Relaxed crystal structures

TaSe2 (P63/mmc), no spin, relaxed in r2SCAN+rVV10:
{"group": "P6_3/mmc", "cell": {"a": 3.452, "c": 12.832}, "sites": [["Ta", "2b", 0, 0, 0.25], ["Se", "4f", "1/3", "2/3", 0.1206]]}

TaSe2 (P63/mmc), no spin, relaxed in r2SCAN+rVV10:
{"group": "P6_3/mmc", "cell": {"a": 3.451, "c": 13.024}, "sites": [["Ta", "2c", "1/3", "2/3", 0.25], ["Se", "4f", "1/3", "2/3", 0.6225]]}

TaSe2 (P63/mmc), relaxed in optB88-vdW:
{"group": "P6_3/mmc", "cell": {"a": 3.473, "c": 13.101}, "sites": [["Ta", "2c", "1/3", "2/3", 0.25], ["Se", "4f", "1/3", "2/3", 0.6216]]}

NbS2 (P63/mmc), relaxed in r2SCAN+rVV10:
{"group": "P6_3/mmc", "cell": {"a": 3.339, "c": 12.36}, "sites": [["Nb", "2c", "1/3", "2/3", 0.25], ["S", "4f", "1/3", "2/3", 0.6238]]}
